Relaxed structures: BeCu2I4

In BeCu2I4, one Cu atom in 10 was replaced by Mg, Zn or Pt. All runs used one cell of 35 atoms, in which the atoms and the lattice relaxed.

Mg substituting for Cu in BeCu2I4 (I-42m), 1 in 10, spin-polarized, relaxed in r2SCAN:
{"group": "I-4", "cell": {"a": 13.748, "c": 11.422}, "sites": [["Be", "2b", 0, 0, 0.5], ["Be", "8g", 0.0951, 0.2924, 0.9913], ["Cu", "2d", 0, 0.5, 0.75], ["Cu", "8g", 0.0967, 0.8006, 0.2562], ["Cu", "8g", 0.1027, 0.8009, 0.7469], ["I", "8g", 0.048, 0.1424, 0.3862], ["I", "8g", 0.0516, 0.1545, 0.8693], ["I", "8g", 0.0529, 0.6715, 0.0964], ["I", "8g", 0.0655, 0.6444, 0.6222], ["I", "8g", 0.2312, 0.2563, 0.1224], ["Mg", "2c", 0, 0.5, 0.25]]}

Mg substituting for Cu in BeCu2I4 (I-42m), 1 in 10, spin-polarized, relaxed in PBEsol:
{"group": "I-4", "cell": {"a": 13.502, "c": 11.255}, "sites": [["Be", "2b", 0, 0, 0.5], ["Be", "8g", 0.0959, 0.2927, 0.9914], ["Cu", "2d", 0, 0.5, 0.75], ["Cu", "8g", 0.097, 0.8005, 0.2567], ["Cu", "8g", 0.1027, 0.8008, 0.747], ["I", "8g", 0.049, 0.1444, 0.387], ["I", "8g", 0.051, 0.1527, 0.8706], ["I", "8g", 0.054, 0.6699, 0.0969], ["I", "8g", 0.063, 0.6453, 0.6211], ["I", "8g", 0.2343, 0.2552, 0.1209], ["Mg", "2c", 0, 0.5, 0.25]]}

Zn substituting for Cu in BeCu2I4 (I-42m), 1 in 10, spin-polarized, relaxed in r2SCAN:
{"group": "I-4", "cell": {"a": 13.691, "c": 11.377}, "sites": [["Be", "2b", 0, 0, 0.5], ["Be", "8g", 0.0966, 0.2947, 0.9944], ["Cu", "2d", 0, 0.5, 0.75], ["Cu", "8g", 0.0981, 0.8011, 0.2544], ["Cu", "8g", 0.1021, 0.8004, 0.7475], ["I", "8g", 0.0477, 0.1422, 0.3847], ["I", "8g", 0.0492, 0.6659, 0.1041], ["I", "8g", 0.0516, 0.1557, 0.8733], ["I", "8g", 0.0633, 0.6451, 0.6208], ["I", "8g", 0.2351, 0.2548, 0.1208], ["Zn", "2c", 0, 0.5, 0.25]]}

Zn substituting for Cu in BeCu2I4 (I-42m), 1 in 10, spin-polarized, relaxed in PBEsol:
{"group": "I-4", "cell": {"a": 13.445, "c": 11.216}, "sites": [["Be", "2b", 0, 0, 0.5], ["Be", "8g", 0.0968, 0.2946, 0.9944], ["Cu", "2d", 0, 0.5, 0.75], ["Cu", "8g", 0.0981, 0.8009, 0.2545], ["Cu", "8g", 0.1021, 0.8003, 0.7474], ["I", "8g", 0.0486, 0.1443, 0.3857], ["I", "8g", 0.0508, 0.1535, 0.8742], ["I", "8g", 0.0511, 0.6651, 0.1033], ["I", "8g", 0.0611, 0.6459, 0.6198], ["I", "8g", 0.2376, 0.254, 0.1197], ["Zn", "2c", 0, 0.5, 0.25]]}

Pt substituting for Cu in BeCu2I4 (I-42m), 1 in 10, spin-polarized, relaxed in r2SCAN:
{"group": "I-4", "cell": {"a": 13.511, "c": 11.398}, "sites": [["Be", "2b", 0, 0, 0.5], ["Be", "8g", 0.0989, 0.2996, 0.9978], ["Cu", "2d", 0, 0.5, 0.75], ["Cu", "8g", 0.0978, 0.797, 0.2473], ["Cu", "8g", 0.1003, 0.8011, 0.7499], ["I", "8g", 0.0457, 0.6539, 0.1103], ["I", "8g", 0.0468, 0.1428, 0.382], ["I", "8g", 0.0531, 0.1569, 0.8797], ["I", "8g", 0.0587, 0.6476, 0.62], ["I", "8g", 0.239, 0.2544, 0.1205], ["Pt", "2c", 0, 0.5, 0.25]]}

Pt substituting for Cu in BeCu2I4 (I-42m), 1 in 10, spin-polarized, relaxed in PBEsol:
{"group": "I-4", "cell": {"a": 13.292, "c": 11.21}, "sites": [["Be", "2b", 0, 0, 0.5], ["Be", "8g", 0.0987, 0.2993, 0.9984], ["Cu", "2d", 0, 0.5, 0.75], ["Cu", "8g", 0.0983, 0.7983, 0.2483], ["Cu", "8g", 0.1003, 0.8004, 0.7493], ["I", "8g", 0.0478, 0.6542, 0.1108], ["I", "8g", 0.0479, 0.1449, 0.3832], ["I", "8g", 0.0518, 0.1549, 0.8807], ["I", "8g", 0.0565, 0.6478, 0.6181], ["I", "8g", 0.2417, 0.2532, 0.1193], ["Pt", "2c", 0, 0.5, 0.25]]}
